Relaxed crystal structures

Ga2SbAs (P-4m2), relaxed in HSE06+D3:
{"group": "P-4m2", "cell": {"a": 4.119, "c": 5.843}, "sites": [["Ga", "2g", 0, 0.5, 0.2674], ["Sb", "1a", 0, 0, 0], ["As", "1c", 0.5, 0.5, 0.5]]}

CdGa4P4S (Cm), relaxed in HSE06+D3:
{"group": "Cm", "cell": {"a": 12.846, "b": 3.845, "c": 9.515, "beta": 119.07}, "sites": [["Cd", "2a", 0.004, 0, 0.006], ["Ga", "2a", 0.1927, 0, 0.7986], ["Ga", "2a", 0.3933, 0, 0.5845], ["Ga", "2a", 0.5982, 0, 0.4073], ["Ga", "2a", 0.8037, 0, 0.2016], ["P", "2a", 0.2123, 0, 0.0528], ["S", "2a", 0.3822, 0, 0.8214], ["P", "2a", 0.5959, 0, 0.6538], ["P", "2a", 0.7936, 0, 0.4436], ["P", "2a", 0.0023, 0, 0.2661]]}

HgGa4As4Se (R3m), relaxed in HSE06+D3:
{"group": "R3m", "cell": {"a": 4, "c": 49.936}, "sites": [["Hg", "3a", 0, 0, 0], ["Ga", "3a", 0, 0, 0.1953], ["Ga", "3a", 0, 0, 0.3993], ["Ga", "3a", 0, 0, 0.5929], ["Ga", "3a", 0, 0, 0.7973], ["As", "3a", 0, 0, 0.0504], ["As", "3a", 0, 0, 0.244], ["As", "3a", 0, 0, 0.4481], ["As", "3a", 0, 0, 0.8461], ["Se", "3a", 0, 0, 0.6408]]}

Ga2SiSe (I-42d), relaxed in HSE06+D3:
{"group": "I-42d", "cell": {"a": 5.623, "c": 11.37}, "sites": [["Ga", "8d", 0.2253, 0.25, 0.125], ["Si", "4a", 0, 0, 0], ["Se", "4b", 0, 0, 0.5]]}

HgGa4As4Se (Cm), relaxed in HSE06+D3:
{"group": "Cm", "cell": {"a": 13.371, "b": 3.991, "c": 9.903, "beta": 119.12}, "sites": [["Hg", "2a", 0.004, 0, 0.006], ["Ga", "2a", 0.1834, 0, 0.7823], ["Ga", "2a", 0.3829, 0, 0.5709], ["Ga", "2a", 0.5893, 0, 0.3952], ["Ga", "2a", 0.7933, 0, 0.1875], ["As", "2a", 0.2046, 0, 0.0376], ["Se", "2a", 0.3752, 0, 0.8114], ["As", "2a", 0.5851, 0, 0.6393], ["As", "2a", 0.7832, 0, 0.4285], ["As", "2a", -0.0078, 0, 0.2545]]}
